Relaxed structures from a DFT study of interstitial H at the coherent twin boundary on (111) in Ir (Fm-3m)

They can include metastable forms and reference structures, such as a clean host or a free molecule. Learned potentials proposed many of the starting structures, and made any amorphous part.

A guest at one site (HIr192), relaxed in r2SCAN:
193
Lattice="8.1569 -4.7094 0 0 9.4187 0 0 0 35.5277" pbc="T T T"
Ir 4.078 -2.354 0
Ir 6.797 -2.354 0
Ir 0 0 0
Ir 2.719 0.001 0
Ir 5.438 0 0
Ir 1.36 2.355 0
Ir 4.078 2.355 0
Ir 6.797 2.355 0
Ir 0 4.71 0
Ir 2.719 4.71 0
Ir 5.438 4.71 0
Ir 1.359 7.065 0
Ir 5.438 -3.139 2.219
Ir 1.359 -0.785 2.219
Ir 4.078 -0.785 2.219
Ir 6.797 -0.785 2.219
Ir 0 1.57 2.219
Ir 2.719 1.57 2.219
Ir 5.438 1.57 2.219
Ir 1.359 3.925 2.219
Ir 4.078 3.925 2.219
Ir 6.797 3.925 2.219
Ir 0 6.28 2.219
Ir 2.719 6.28 2.219
Ir 6.797 -3.924 4.441
Ir 2.719 -1.569 4.441
Ir 5.438 -1.569 4.441
Ir 1.359 0.785 4.441
Ir 4.078 0.785 4.441
Ir 6.797 0.785 4.441
Ir 0 3.14 4.441
Ir 2.719 3.14 4.441
Ir 5.438 3.14 4.441
Ir 1.359 5.495 4.441
Ir 4.078 5.495 4.441
Ir 0 7.849 4.441
Ir 4.078 -2.354 6.649
Ir 6.797 -2.354 6.649
Ir 0 0 6.649
Ir 2.719 0 6.649
Ir 5.438 0 6.649
Ir 1.359 2.355 6.649
Ir 4.078 2.355 6.649
Ir 6.797 2.355 6.649
Ir 0 4.71 6.649
Ir 2.719 4.71 6.649
Ir 5.438 4.71 6.649
Ir 1.359 7.064 6.649
Ir 5.438 -3.139 8.877
Ir 1.359 -0.785 8.877
Ir 4.078 -0.785 8.877
Ir 6.797 -0.785 8.877
Ir 0 1.57 8.877
Ir 2.719 1.57 8.877
Ir 5.438 1.57 8.877
Ir 1.359 3.925 8.877
Ir 4.078 3.925 8.877
Ir 6.797 3.925 8.877
Ir 0 6.28 8.877
Ir 2.719 6.28 8.877
Ir 4.078 -2.354 11.105
Ir 6.797 -2.354 11.105
Ir 0 0 11.105
Ir 2.719 0 11.105
Ir 5.438 0 11.105
Ir 1.359 2.355 11.105
Ir 4.078 2.355 11.105
Ir 6.797 2.355 11.105
Ir 0 4.71 11.105
Ir 2.719 4.71 11.105
Ir 5.438 4.71 11.105
Ir 1.359 7.064 11.105
Ir 6.797 -3.924 13.312
Ir 2.719 -1.569 13.312
Ir 5.438 -1.57 13.312
Ir 1.359 0.785 13.313
Ir 4.078 0.785 13.313
Ir 6.797 0.785 13.312
Ir 0 3.14 13.312
Ir 2.719 3.14 13.313
Ir 5.438 3.14 13.312
Ir 1.359 5.495 13.312
Ir 4.078 5.495 13.312
Ir 0 7.849 13.312
Ir 5.438 -3.139 15.535
Ir 1.359 -0.784 15.535
Ir 4.078 -0.784 15.535
Ir 6.797 -0.785 15.535
Ir 0 1.57 15.535
Ir 2.719 1.57 15.535
Ir 5.438 1.57 15.535
Ir 1.359 3.925 15.535
Ir 4.078 3.925 15.535
Ir 6.797 3.925 15.535
Ir 0 6.28 15.535
Ir 2.719 6.28 15.535
Ir 4.078 -2.354 17.753
Ir 6.798 -2.355 17.753
Ir 0 0 17.754
Ir 2.719 0.001 17.754
Ir 5.438 0 17.754
Ir 1.359 2.355 17.754
Ir 4.078 2.355 17.754
Ir 6.797 2.355 17.753
Ir 0 4.71 17.753
Ir 2.719 4.71 17.754
Ir 5.437 4.71 17.753
Ir 1.359 7.065 17.753
Ir 6.797 -3.923 19.974
Ir 2.719 -1.57 19.972
Ir 5.437 -1.57 19.974
Ir 8.156 -1.569 19.972
Ir 1.358 0.784 19.972
Ir 4.08 0.784 19.972
Ir 6.797 0.786 19.974
Ir 2.719 3.141 19.972
Ir 5.438 3.14 19.972
Ir 1.359 5.495 19.974
Ir 4.079 5.495 19.974
Ir 0 7.849 19.974
Ir 5.438 -3.139 22.196
Ir 8.155 -3.141 22.195
Ir 4.08 -0.785 22.195
Ir 6.797 -0.785 22.195
Ir 2.719 1.57 22.185
Ir 5.439 1.568 22.195
Ir 1.36 3.927 22.195
Ir 4.077 3.927 22.195
Ir 6.797 3.925 22.195
Ir 0 6.28 22.196
Ir 2.719 6.28 22.195
Ir 1.357 8.634 22.195
Ir 4.082 -2.356 24.409
Ir 6.794 -2.357 24.409
Ir 2.719 -0.037 24.384
Ir 5.447 -0.005 24.406
Ir 1.327 2.374 24.384
Ir 4.111 2.374 24.384
Ir 6.801 2.352 24.409
Ir 0 4.714 24.409
Ir 2.719 4.72 24.406
Ir 5.437 4.714 24.409
Ir 8.147 4.704 24.406
Ir 1.355 7.063 24.409
H 2.719 1.57 25.483
Ir 6.796 -3.922 26.643
Ir 5.437 -1.571 26.643
Ir 8.15 -1.565 26.646
Ir 6.798 0.787 26.643
Ir 5.445 3.144 26.646
Ir 1.357 5.495 26.643
Ir 4.08 5.495 26.643
Ir 0.001 7.848 26.643
Ir 2.719 7.841 26.646
Ir 1.33 0.768 26.671
Ir 4.108 0.768 26.671
Ir 2.719 3.174 26.671
Ir 4.079 -2.355 28.877
Ir 6.797 -2.354 28.877
Ir 2.719 -0.002 28.881
Ir 5.441 -0.001 28.884
Ir 1.357 2.356 28.881
Ir 4.08 2.356 28.881
Ir 6.798 2.355 28.877
Ir 0 4.71 28.877
Ir 2.719 4.713 28.884
Ir 5.438 4.71 28.877
Ir 8.154 4.708 28.884
Ir 1.359 7.064 28.877
Ir 5.438 -3.139 31.086
Ir 8.156 -3.139 31.086
Ir 1.359 -0.785 31.086
Ir 4.078 -0.785 31.086
Ir 6.798 -0.785 31.087
Ir 2.719 1.57 31.087
Ir 5.439 1.57 31.086
Ir 1.359 3.925 31.086
Ir 4.079 3.925 31.086
Ir 6.797 3.924 31.087
Ir 0 6.28 31.086
Ir 2.719 6.28 31.087
Ir 6.797 -3.924 33.309
Ir 2.719 -1.569 33.309
Ir 5.438 -1.57 33.309
Ir 1.359 0.785 33.308
Ir 4.078 0.785 33.308
Ir 6.797 0.785 33.309
Ir 0 3.14 33.309
Ir 2.719 3.14 33.308
Ir 5.437 3.14 33.309
Ir 1.359 5.495 33.309
Ir 4.078 5.495 33.309
Ir -0.001 7.849 33.309

A guest at one site (HIr192), relaxed in r2SCAN:
193
Lattice="8.1569 -4.7094 0 0 9.4187 0 0 0 35.5277" pbc="T T T"
Ir 4.078 -2.355 -0.001
Ir 6.798 -2.355 0
Ir 0 0 -0.001
Ir 2.719 0 -0.001
Ir 5.438 0 -0.001
Ir 1.359 2.355 -0.001
Ir 4.078 2.355 0
Ir 6.797 2.355 -0.001
Ir 0 4.71 -0.001
Ir 2.719 4.71 -0.001
Ir 5.437 4.71 -0.001
Ir 1.359 7.065 0
Ir 5.438 -3.139 2.218
Ir 1.359 -0.784 2.217
Ir 4.078 -0.785 2.218
Ir 6.797 -0.784 2.218
Ir 0 1.57 2.217
Ir 2.719 1.57 2.217
Ir 5.438 1.57 2.218
Ir 1.359 3.925 2.218
Ir 4.078 3.925 2.218
Ir 6.797 3.925 2.218
Ir 0 6.28 2.218
Ir 2.719 6.28 2.218
Ir 6.797 -3.924 4.439
Ir 2.719 -1.569 4.439
Ir 5.438 -1.569 4.44
Ir 1.359 0.785 4.439
Ir 4.078 0.785 4.439
Ir 6.797 0.785 4.439
Ir 0 3.14 4.439
Ir 2.719 3.14 4.439
Ir 5.438 3.14 4.44
Ir 1.359 5.495 4.44
Ir 4.078 5.495 4.439
Ir 0 7.849 4.439
Ir 4.078 -2.354 6.647
Ir 6.797 -2.354 6.646
Ir 0 0 6.647
Ir 2.719 0 6.647
Ir 5.438 0 6.647
Ir 1.359 2.355 6.647
Ir 4.078 2.355 6.646
Ir 6.797 2.355 6.647
Ir 0 4.71 6.647
Ir 2.719 4.71 6.647
Ir 5.438 4.71 6.647
Ir 1.359 7.064 6.646
Ir 5.438 -3.139 8.874
Ir 1.359 -0.785 8.874
Ir 4.078 -0.785 8.874
Ir 6.797 -0.785 8.874
Ir 0 1.57 8.874
Ir 2.719 1.57 8.874
Ir 5.438 1.57 8.874
Ir 1.359 3.925 8.874
Ir 4.078 3.925 8.874
Ir 6.797 3.925 8.874
Ir 0 6.28 8.874
Ir 2.719 6.28 8.874
Ir 4.078 -2.354 11.102
Ir 6.797 -2.354 11.102
Ir 0 0.001 11.102
Ir 2.718 0.001 11.102
Ir 5.438 0 11.102
Ir 1.359 2.355 11.102
Ir 4.078 2.355 11.102
Ir 6.797 2.355 11.102
Ir 0 4.71 11.102
Ir 2.719 4.71 11.102
Ir 5.438 4.71 11.102
Ir 1.359 7.064 11.102
Ir 6.797 -3.924 13.309
Ir 2.719 -1.57 13.309
Ir 5.438 -1.569 13.309
Ir 1.359 0.785 13.309
Ir 4.078 0.785 13.309
Ir 6.797 0.785 13.308
Ir 0 3.14 13.309
Ir 2.719 3.14 13.309
Ir 5.438 3.14 13.309
Ir 1.359 5.495 13.309
Ir 4.078 5.495 13.308
Ir 0 7.849 13.309
Ir 5.438 -3.139 15.531
Ir 1.359 -0.784 15.53
Ir 4.079 -0.785 15.531
Ir 6.797 -0.785 15.531
Ir 0 1.57 15.53
Ir 2.718 1.57 15.53
Ir 5.438 1.57 15.531
Ir 1.359 3.925 15.531
Ir 4.078 3.925 15.531
Ir 6.797 3.925 15.531
Ir 0 6.28 15.531
Ir 2.719 6.28 15.531
Ir 4.079 -2.354 17.749
Ir 6.799 -2.355 17.748
Ir 0 0 17.75
Ir 2.719 0 17.75
Ir 5.438 0 17.749
Ir 1.359 2.355 17.75
Ir 4.077 2.354 17.748
Ir 6.797 2.355 17.749
Ir 0 4.71 17.749
Ir 2.719 4.71 17.749
Ir 5.438 4.709 17.749
Ir 1.359 7.066 17.748
Ir 6.796 -3.924 19.967
Ir 2.719 -1.571 19.967
Ir 5.439 -1.57 19.969
Ir 8.156 -1.568 19.967
Ir 1.359 0.785 19.969
Ir 4.08 0.785 19.967
Ir 6.797 0.785 19.969
Ir 2.72 3.141 19.967
Ir 5.437 3.139 19.969
Ir 1.359 5.496 19.969
Ir 4.078 5.495 19.969
Ir -0.001 7.848 19.967
Ir 5.439 -3.14 22.192
Ir 8.156 -3.139 22.187
Ir 1.359 -0.786 22.187
Ir 4.086 -0.789 22.18
Ir 6.799 -0.786 22.192
Ir 2.72 1.571 22.187
Ir 5.436 1.57 22.192
Ir 1.359 3.934 22.18
Ir 4.077 3.924 22.192
Ir 6.789 3.92 22.18
Ir 0 6.281 22.192
Ir 2.718 6.281 22.192
Ir 6.795 -2.353 24.407
Ir 2.799 -0.046 24.372
Ir 5.451 0.003 24.405
Ir 8.148 0.011 24.405
Ir 6.793 2.342 24.405
Ir 1.359 2.448 24.372
Ir 4.081 2.357 24.407
Ir 2.727 4.72 24.405
Ir 5.424 4.712 24.405
Ir 8.076 4.663 24.372
Ir 1.359 7.061 24.407
Ir 4.083 7.052 24.405
H 1.359 0.785 24.992
Ir 5.439 -1.57 26.641
Ir 8.155 -1.567 26.646
Ir 4.081 0.785 26.646
Ir 6.797 0.785 26.642
Ir 2.72 3.142 26.646
Ir 5.436 3.139 26.641
Ir 8.155 3.137 26.646
Ir 1.359 5.497 26.641
Ir 4.078 5.495 26.642
Ir 6.794 5.495 26.646
Ir 2.72 7.847 26.646
Ir 1.359 0.785 26.756
Ir 6.797 -2.354 28.875
Ir 2.729 -0.005 28.892
Ir 5.439 0.002 28.876
Ir 8.155 0 28.876
Ir 1.359 2.367 28.892
Ir 4.078 2.355 28.875
Ir 6.798 2.354 28.876
Ir 2.72 4.71 28.876
Ir 5.437 4.711 28.876
Ir 8.147 4.704 28.892
Ir 1.359 7.064 28.875
Ir 4.078 7.063 28.876
Ir 5.437 -3.139 31.085
Ir 8.155 -3.138 31.088
Ir 4.08 -0.786 31.088
Ir 6.796 -0.784 31.085
Ir 2.721 1.571 31.088
Ir 5.439 1.571 31.085
Ir 1.359 3.927 31.088
Ir 4.079 3.925 31.085
Ir 6.795 3.924 31.088
Ir 0 6.278 31.085
Ir 2.719 6.278 31.085
Ir 1.359 8.632 31.088
Ir 6.797 -3.925 33.308
Ir 2.719 -1.57 33.308
Ir 5.439 -1.57 33.31
Ir 1.359 0.785 33.308
Ir 4.079 0.785 33.308
Ir 6.797 0.785 33.308
Ir 0 3.141 33.308
Ir 2.719 3.141 33.308
Ir 5.436 3.139 33.31
Ir 1.359 5.496 33.31
Ir 4.078 5.495 33.308
Ir -0.001 7.849 33.308

A guest at one site (HIr192), relaxed in r2SCAN:
193
Lattice="8.1569 -4.7094 0 0 9.4187 0 0 0 35.5277" pbc="T T T"
Ir 4.078 -2.355 -0.003
Ir 6.797 -2.354 -0.003
Ir 0 0 -0.003
Ir 2.719 0 -0.002
Ir 5.438 0 -0.003
Ir 1.359 2.355 -0.002
Ir 4.078 2.355 -0.002
Ir 6.797 2.355 -0.003
Ir -0.001 4.71 -0.003
Ir 2.719 4.71 -0.003
Ir 5.438 4.71 -0.003
Ir 1.359 7.064 -0.003
Ir 5.438 -3.139 2.216
Ir 1.359 -0.784 2.216
Ir 4.078 -0.784 2.216
Ir 6.797 -0.785 2.216
Ir 0 1.57 2.216
Ir 2.719 1.57 2.216
Ir 5.438 1.57 2.216
Ir 1.359 3.925 2.216
Ir 4.078 3.925 2.216
Ir 6.797 3.925 2.216
Ir 0 6.279 2.216
Ir 2.719 6.28 2.216
Ir 6.797 -3.924 4.438
Ir 2.719 -1.57 4.438
Ir 5.438 -1.569 4.438
Ir 1.359 0.785 4.438
Ir 4.078 0.785 4.438
Ir 6.797 0.785 4.438
Ir 0 3.14 4.438
Ir 2.719 3.14 4.438
Ir 5.438 3.14 4.438
Ir 1.359 5.495 4.438
Ir 4.078 5.495 4.438
Ir 0 7.849 4.438
Ir 4.078 -2.354 6.645
Ir 6.797 -2.354 6.645
Ir 0 0 6.645
Ir 2.719 0 6.645
Ir 5.438 0 6.645
Ir 1.359 2.355 6.645
Ir 4.078 2.355 6.645
Ir 6.797 2.355 6.645
Ir 0 4.71 6.645
Ir 2.719 4.71 6.645
Ir 5.438 4.71 6.645
Ir 1.359 7.064 6.645
Ir 5.438 -3.139 8.873
Ir 1.359 -0.785 8.873
Ir 4.078 -0.785 8.873
Ir 6.797 -0.785 8.873
Ir 0 1.57 8.873
Ir 2.719 1.57 8.874
Ir 5.438 1.57 8.873
Ir 1.359 3.925 8.873
Ir 4.078 3.925 8.873
Ir 6.797 3.925 8.873
Ir 0 6.279 8.873
Ir 2.719 6.28 8.873
Ir 4.078 -2.354 11.101
Ir 6.797 -2.354 11.101
Ir 0 0 11.101
Ir 2.719 0.001 11.101
Ir 5.438 0 11.101
Ir 1.359 2.355 11.101
Ir 4.078 2.355 11.101
Ir 6.797 2.355 11.101
Ir 0 4.71 11.101
Ir 2.719 4.71 11.101
Ir 5.438 4.71 11.101
Ir 1.359 7.064 11.101
Ir 6.797 -3.924 13.308
Ir 2.719 -1.569 13.308
Ir 5.438 -1.57 13.308
Ir 1.359 0.785 13.308
Ir 4.078 0.785 13.308
Ir 6.797 0.785 13.308
Ir 0 3.139 13.308
Ir 2.719 3.14 13.308
Ir 5.437 3.139 13.308
Ir 1.359 5.495 13.308
Ir 4.078 5.495 13.308
Ir 0 7.849 13.308
Ir 5.438 -3.139 15.531
Ir 1.359 -0.785 15.531
Ir 4.079 -0.785 15.531
Ir 6.798 -0.785 15.529
Ir -0.001 1.57 15.531
Ir 2.719 1.57 15.53
Ir 5.438 1.57 15.531
Ir 1.359 3.925 15.531
Ir 4.078 3.925 15.531
Ir 6.796 3.924 15.529
Ir 0 6.279 15.531
Ir 2.719 6.281 15.529
Ir 8.156 -4.709 17.749
Ir 2.719 -0.001 17.747
Ir 5.438 0 17.749
Ir 1.358 2.356 17.747
Ir 4.079 2.356 17.747
Ir 2.719 4.71 17.749
Ir 4.078 -2.355 17.75
Ir 6.797 -2.354 17.75
Ir 6.797 2.355 17.75
Ir -0.001 4.71 17.75
Ir 5.438 4.71 17.75
Ir 1.359 7.064 17.75
Ir 6.796 -3.923 19.971
Ir 5.437 -1.571 19.971
Ir 8.155 -1.568 19.971
Ir 1.351 0.78 19.96
Ir 4.087 0.78 19.96
Ir 6.798 0.786 19.971
Ir 2.719 3.15 19.96
Ir 5.439 3.141 19.971
Ir 1.358 5.495 19.971
Ir 4.08 5.495 19.971
Ir 0 7.848 19.971
Ir 2.719 7.847 19.971
Ir 2.719 1.57 22.1
Ir 5.438 -3.139 22.196
Ir 8.151 -3.14 22.193
Ir 4.082 -0.789 22.193
Ir 6.796 -0.784 22.197
Ir 5.443 1.569 22.193
Ir 1.357 3.93 22.193
Ir 4.08 3.93 22.193
Ir 6.798 3.926 22.197
Ir 0 6.279 22.196
Ir 2.719 6.278 22.197
Ir 1.356 8.63 22.193
H 2.719 1.57 23.871
Ir 6.783 -2.357 24.41
Ir 2.719 -0.098 24.444
Ir 5.441 -0.002 24.41
Ir 8.152 0.014 24.41
Ir 1.274 2.404 24.444
Ir 4.164 2.404 24.444
Ir 6.811 2.353 24.41
Ir 2.719 4.714 24.41
Ir 5.443 4.723 24.41
Ir 8.153 4.708 24.41
Ir 1.35 7.053 24.41
Ir 4.087 7.053 24.41
Ir 6.798 -3.923 26.646
Ir 5.436 -1.57 26.646
Ir 6.797 0.787 26.646
Ir 1.358 5.493 26.646
Ir 4.079 5.493 26.646
Ir 0.001 7.849 26.646
Ir 8.15 -1.565 26.658
Ir 1.359 0.785 26.653
Ir 4.079 0.785 26.653
Ir 2.719 3.141 26.653
Ir 5.445 3.144 26.658
Ir 2.719 7.841 26.658
Ir 4.079 -2.355 28.877
Ir 6.796 -2.354 28.877
Ir 0 0 28.877
Ir 2.719 0.001 28.877
Ir 5.438 0 28.877
Ir 8.156 0.001 28.877
Ir 1.36 2.355 28.877
Ir 4.078 2.355 28.877
Ir 6.798 2.355 28.877
Ir 2.719 4.709 28.877
Ir 5.438 4.711 28.877
Ir 1.359 7.063 28.877
Ir 5.438 -3.139 31.086
Ir 8.156 -3.139 31.085
Ir 4.079 -0.786 31.085
Ir 6.796 -0.784 31.083
Ir 2.719 1.57 31.084
Ir 5.439 1.57 31.085
Ir 1.359 3.926 31.085
Ir 4.079 3.926 31.085
Ir 6.798 3.925 31.083
Ir 0 6.279 31.086
Ir 2.719 6.279 31.083
Ir 1.359 8.633 31.085
Ir 6.797 -3.924 33.307
Ir 2.719 -1.569 33.306
Ir 5.438 -1.569 33.307
Ir 1.359 0.785 33.305
Ir 4.078 0.785 33.305
Ir 6.797 0.785 33.307
Ir 0 3.14 33.306
Ir 2.719 3.14 33.305
Ir 5.437 3.14 33.306
Ir 1.36 5.494 33.307
Ir 4.078 5.494 33.307
Ir 0 7.85 33.307

A guest at one site (HIr192), relaxed in r2SCAN:
193
Lattice="8.1569 -4.7094 0 0 9.4187 0 0 0 35.5277" pbc="T T T"
Ir 4.078 -2.355 -0.002
Ir 6.797 -2.355 -0.002
Ir 0 0 -0.002
Ir 2.719 0 -0.002
Ir 5.438 0 -0.002
Ir 1.359 2.355 -0.002
Ir 4.078 2.355 -0.002
Ir 6.797 2.355 -0.002
Ir 0 4.71 -0.002
Ir 2.719 4.71 -0.002
Ir 5.438 4.71 -0.002
Ir 1.359 7.064 -0.002
Ir 5.438 -3.139 2.217
Ir 1.359 -0.785 2.217
Ir 4.078 -0.785 2.217
Ir 6.797 -0.785 2.217
Ir 0 1.57 2.217
Ir 2.719 1.57 2.217
Ir 5.438 1.57 2.217
Ir 1.359 3.925 2.217
Ir 4.078 3.925 2.217
Ir 6.797 3.925 2.217
Ir 0 6.279 2.217
Ir 2.719 6.279 2.217
Ir 6.797 -3.924 4.439
Ir 2.719 -1.57 4.439
Ir 5.438 -1.57 4.439
Ir 1.359 0.785 4.439
Ir 4.078 0.785 4.439
Ir 6.797 0.785 4.439
Ir 0 3.14 4.439
Ir 2.719 3.14 4.439
Ir 5.438 3.14 4.439
Ir 1.359 5.494 4.439
Ir 4.078 5.494 4.439
Ir 0 7.849 4.439
Ir 4.078 -2.355 6.647
Ir 6.797 -2.355 6.647
Ir 0 0 6.647
Ir 2.719 0 6.647
Ir 5.438 0 6.647
Ir 1.359 2.355 6.647
Ir 4.078 2.355 6.647
Ir 6.797 2.355 6.647
Ir 0 4.71 6.647
Ir 2.719 4.71 6.647
Ir 5.438 4.71 6.647
Ir 1.359 7.064 6.647
Ir 5.438 -3.139 8.875
Ir 1.359 -0.785 8.876
Ir 4.078 -0.785 8.875
Ir 6.797 -0.785 8.875
Ir 0 1.57 8.876
Ir 2.719 1.57 8.876
Ir 5.438 1.57 8.875
Ir 1.359 3.925 8.875
Ir 4.078 3.925 8.875
Ir 6.797 3.925 8.875
Ir 0 6.279 8.875
Ir 2.719 6.279 8.875
Ir 4.078 -2.355 11.104
Ir 6.797 -2.355 11.104
Ir 0 0 11.104
Ir 2.719 0 11.104
Ir 5.438 0 11.104
Ir 1.359 2.355 11.104
Ir 4.078 2.355 11.104
Ir 6.797 2.355 11.104
Ir 0 4.71 11.104
Ir 2.719 4.71 11.104
Ir 5.438 4.709 11.104
Ir 1.359 7.064 11.104
Ir 6.797 -3.924 13.311
Ir 2.719 -1.57 13.311
Ir 5.438 -1.57 13.311
Ir 1.359 0.785 13.311
Ir 4.078 0.785 13.311
Ir 6.797 0.785 13.312
Ir 0 3.14 13.311
Ir 2.719 3.14 13.311
Ir 5.438 3.14 13.311
Ir 1.359 5.495 13.311
Ir 4.078 5.494 13.312
Ir 0 7.849 13.311
Ir 5.438 -3.14 15.533
Ir 1.359 -0.784 15.534
Ir 4.078 -0.785 15.534
Ir 6.798 -0.785 15.533
Ir 0 1.57 15.534
Ir 2.719 1.57 15.534
Ir 5.437 1.57 15.533
Ir 1.359 3.925 15.534
Ir 4.078 3.924 15.533
Ir 6.797 3.925 15.534
Ir 0 6.28 15.533
Ir 2.719 6.28 15.533
Ir 4.078 -2.355 17.754
Ir 6.797 -2.354 17.753
Ir 2.72 0 17.753
Ir 5.438 0.001 17.754
Ir 1.359 2.356 17.753
Ir 4.079 2.355 17.753
Ir 6.797 2.354 17.754
Ir -0.001 4.71 17.754
Ir 2.719 4.71 17.754
Ir 5.437 4.71 17.754
Ir 8.156 4.709 17.753
Ir 1.359 7.063 17.753
Ir 2.72 -1.57 19.973
Ir 5.437 -1.569 19.974
Ir 1.359 0.785 19.963
Ir 4.08 0.784 19.973
Ir 6.797 0.785 19.973
Ir 0 3.141 19.973
Ir 2.719 3.141 19.973
Ir 5.438 3.14 19.974
Ir 8.155 3.139 19.973
Ir 1.359 5.494 19.974
Ir 4.078 5.494 19.973
Ir 6.796 5.493 19.973
Ir 8.126 -3.122 22.175
Ir 4.087 -0.79 22.196
Ir 6.798 -0.781 22.201
Ir 2.749 1.588 22.175
Ir 5.44 1.568 22.201
Ir 8.153 1.569 22.201
Ir 1.359 3.934 22.196
Ir 4.078 3.928 22.201
Ir 6.789 3.92 22.196
Ir 2.722 6.278 22.201
Ir 5.435 6.277 22.201
Ir 1.359 8.599 22.175
H 1.359 0.785 23.339
Ir 6.788 -2.349 24.416
Ir 2.753 -0.019 24.438
Ir 5.441 0.003 24.412
Ir 8.153 0.002 24.412
Ir 1.359 2.394 24.438
Ir 4.087 2.36 24.416
Ir 6.798 2.351 24.412
Ir 2.723 4.711 24.412
Ir 5.435 4.712 24.412
Ir 8.123 4.69 24.438
Ir 1.359 7.054 24.416
Ir 4.078 7.06 24.412
Ir 6.796 -3.923 26.648
Ir 5.438 -1.57 26.646
Ir 8.155 -1.569 26.648
Ir 4.08 0.786 26.648
Ir 6.797 0.785 26.646
Ir 2.721 3.14 26.648
Ir 5.437 3.139 26.646
Ir 1.359 5.495 26.646
Ir 4.078 5.494 26.646
Ir 0 7.847 26.648
Ir 2.718 7.847 26.648
Ir 1.359 0.785 26.659
Ir 8.156 -4.71 28.878
Ir 4.078 -2.355 28.875
Ir 6.797 -2.354 28.877
Ir 2.72 0 28.878
Ir 5.438 0.001 28.875
Ir 1.359 2.356 28.878
Ir 4.079 2.355 28.877
Ir 6.798 2.354 28.875
Ir -0.001 4.709 28.875
Ir 2.72 4.709 28.875
Ir 5.438 4.71 28.875
Ir 1.359 7.064 28.877
Ir 5.437 -3.139 31.084
Ir 1.359 -0.785 31.084
Ir 4.079 -0.785 31.084
Ir 6.797 -0.784 31.084
Ir -0.001 1.57 31.084
Ir 2.719 1.57 31.084
Ir 5.438 1.57 31.084
Ir 1.359 3.925 31.084
Ir 4.079 3.925 31.084
Ir 6.797 3.924 31.084
Ir 0 6.279 31.084
Ir 2.719 6.279 31.084
Ir 6.797 -3.924 33.306
Ir 2.719 -1.569 33.306
Ir 5.438 -1.57 33.307
Ir 1.359 0.785 33.306
Ir 4.078 0.785 33.306
Ir 6.797 0.785 33.307
Ir 0 3.14 33.306
Ir 2.719 3.14 33.306
Ir 5.438 3.14 33.307
Ir 1.359 5.495 33.307
Ir 4.078 5.494 33.307
Ir 0 7.849 33.306
